Relaxed surfaces of ZrSi (Cmcm)

Miller indices refer to the conventional cell with roughly a = 3.8 Å, b = 9.9 Å, c = 3.7 Å. A slab's termination, or an adsorbate's site, needn't be the most stable one. Unless it was free, the lattice is the bulk crystal's, which may come from another functional.

A (010) slab with H added as an adsorbate (1 H, 16 Si and 16 Zr atoms), relaxed in RPBE with the first 16 atoms held:
33
Lattice="-7.5952 0 0 -3.7976 -7.5782 0 0 0 22.9062" pbc="T T F"
Zr -7.595 -4.736 6.456
Zr -3.798 -4.736 6.456
Zr -7.595 -0.947 6.456
Zr -3.798 -0.947 6.456
Si -9.494 -6.631 6.646
Si -5.696 -6.631 6.646
Si -5.696 -2.842 6.646
Si -1.899 -2.842 6.646
Si -9.494 -4.736 8.514
Si -5.696 -4.736 8.514
Si -5.696 -0.947 8.514
Si -1.899 -0.947 8.514
Zr -7.595 -6.631 9.095
Zr -3.798 -6.631 9.095
Zr -7.595 -2.842 9.095
Zr -3.798 -2.842 9.095
Zr -9.494 -4.736 11.304
Zr -5.697 -4.736 11.261
Zr -5.697 -0.948 11.318
Zr -1.899 -0.946 11.318
Si -7.594 -6.64 11.889
Si -3.799 -6.64 11.888
Si -7.594 -2.833 11.889
Si -3.799 -2.833 11.888
Si -7.535 -4.736 13.529
Si -3.858 -4.736 13.528
Si -7.595 -0.948 13.76
Si -3.798 -0.947 13.76
Zr -5.696 -6.643 13.966
Zr -5.696 -2.83 13.966
Zr -9.494 -6.546 14.06
Zr -1.899 -2.927 14.06
H -9.498 -4.736 15.179

A (010) slab with H added as an adsorbate (1 H, 16 Si and 16 Zr atoms), relaxed in RPBE with the first 16 atoms held:
33
Lattice="-7.5952 0 0 -3.7976 -7.5782 0 0 0 22.9062" pbc="T T F"
Zr -7.595 -4.736 6.456
Zr -3.798 -4.736 6.456
Zr -7.595 -0.947 6.456
Zr -3.798 -0.947 6.456
Si -9.494 -6.631 6.646
Si -5.696 -6.631 6.646
Si -5.696 -2.842 6.646
Si -1.899 -2.842 6.646
Si -9.494 -4.736 8.514
Si -5.696 -4.736 8.514
Si -5.696 -0.947 8.514
Si -1.899 -0.947 8.514
Zr -7.595 -6.631 9.095
Zr -3.798 -6.631 9.095
Zr -7.595 -2.842 9.095
Zr -3.798 -2.842 9.095
Zr -5.696 -4.751 11.305
Zr -9.494 -4.735 11.299
Zr -5.696 -0.951 11.301
Zr -1.899 -0.931 11.311
Si -7.603 -6.631 11.905
Si -3.79 -6.631 11.905
Si -7.596 -2.84 11.872
Si -3.797 -2.84 11.872
Si -7.592 -4.745 13.606
Si -3.8 -4.745 13.606
Si -7.598 -0.934 13.634
Si -3.795 -0.934 13.634
Zr -5.696 -2.837 13.94
Zr -1.899 -2.84 13.946
Zr -5.696 -6.629 14.026
Zr -9.494 -6.628 14.212
H -9.494 -6.458 16.128

A (010) slab with OH added as an adsorbate (1 H, 1 O, 16 Si and 16 Zr atoms), relaxed in RPBE with the first 16 atoms held:
34
Lattice="-7.5952 0 0 -3.7976 -7.5782 0 0 0 22.9062" pbc="T T F"
Zr -7.595 -4.736 6.456
Zr -3.798 -4.736 6.456
Zr -7.595 -0.947 6.456
Zr -3.798 -0.947 6.456
Si -9.494 -6.631 6.646
Si -5.696 -6.631 6.646
Si -5.696 -2.842 6.646
Si -1.899 -2.842 6.646
Si -9.494 -4.736 8.514
Si -5.696 -4.736 8.514
Si -5.696 -0.947 8.514
Si -1.899 -0.947 8.514
Zr -7.595 -6.631 9.095
Zr -3.798 -6.631 9.095
Zr -7.595 -2.842 9.095
Zr -3.798 -2.842 9.095
Zr -5.696 -4.761 11.303
Zr -9.493 -4.737 11.3
Zr -5.696 -0.948 11.301
Zr -1.898 -0.923 11.304
Si -7.608 -6.631 11.903
Si -3.783 -6.631 11.903
Si -7.595 -2.842 11.869
Si -3.797 -2.842 11.869
Si -7.596 -4.753 13.613
Si -3.795 -4.753 13.613
Si -7.593 -0.931 13.615
Si -3.798 -0.931 13.616
Zr -5.695 -2.849 13.93
Zr -1.898 -2.833 13.93
Zr -5.696 -6.631 14.012
Zr -9.493 -6.631 14.352
O -9.495 -6.628 16.309
H -9.523 -6.606 17.271

A (010) slab with OH added as an adsorbate (1 H, 1 O, 16 Si and 16 Zr atoms), relaxed in RPBE with the first 16 atoms held:
34
Lattice="-7.5952 0 0 -3.7976 -7.5782 0 0 0 22.9062" pbc="T T F"
Zr -7.595 -4.736 6.456
Zr -3.798 -4.736 6.456
Zr -7.595 -0.947 6.456
Zr -3.798 -0.947 6.456
Si -9.494 -6.631 6.646
Si -5.696 -6.631 6.646
Si -5.696 -2.842 6.646
Si -1.899 -2.842 6.646
Si -9.494 -4.736 8.514
Si -5.696 -4.736 8.514
Si -5.696 -0.947 8.514
Si -1.899 -0.947 8.514
Zr -7.595 -6.631 9.095
Zr -3.798 -6.631 9.095
Zr -7.595 -2.842 9.095
Zr -3.798 -2.842 9.095
Zr -9.495 -4.741 11.318
Zr -5.697 -4.731 11.318
Zr -5.696 -0.947 11.255
Zr -1.899 -0.947 11.294
Si -7.595 -6.61 11.885
Si -3.799 -6.61 11.891
Si -7.597 -2.863 11.891
Si -3.798 -2.863 11.885
Si -7.501 -0.947 13.445
Si -3.888 -0.947 13.432
Si -7.588 -4.739 13.759
Si -3.79 -4.733 13.759
Zr -9.487 -6.606 13.984
Zr -5.69 -2.866 13.984
Zr -5.69 -6.774 14.138
Zr -1.893 -2.699 14.138
O -1.934 -0.947 15.647
H -2.812 -0.947 16.072

A (010) slab (16 Si and 16 Zr atoms), relaxed in RPBE with the first 16 atoms held:
32
Lattice="-7.5952 0 0 -3.7976 -7.5782 0 0 0 22.9062" pbc="T T F"
Zr -7.595 -4.736 6.456
Zr -3.798 -4.736 6.456
Zr -7.595 -0.947 6.456
Zr -3.798 -0.947 6.456
Si -9.494 -6.631 6.646
Si -5.696 -6.631 6.646
Si -5.696 -2.842 6.646
Si -1.899 -2.842 6.646
Si -9.494 -4.736 8.514
Si -5.696 -4.736 8.514
Si -5.696 -0.947 8.514
Si -1.899 -0.947 8.514
Zr -7.595 -6.631 9.095
Zr -3.798 -6.631 9.095
Zr -7.595 -2.842 9.095
Zr -3.798 -2.842 9.095
Zr -9.493 -4.738 11.305
Zr -5.696 -4.738 11.307
Zr -5.696 -0.946 11.306
Zr -1.898 -0.946 11.308
Si -7.595 -6.631 11.889
Si -3.796 -6.631 11.889
Si -7.595 -2.842 11.89
Si -3.797 -2.842 11.89
Si -7.595 -4.737 13.755
Si -3.796 -4.737 13.755
Si -7.594 -0.946 13.758
Si -3.797 -0.946 13.758
Zr -5.696 -6.631 13.949
Zr -5.695 -2.842 13.948
Zr -1.898 -2.841 13.948
Zr -9.493 -6.631 13.951
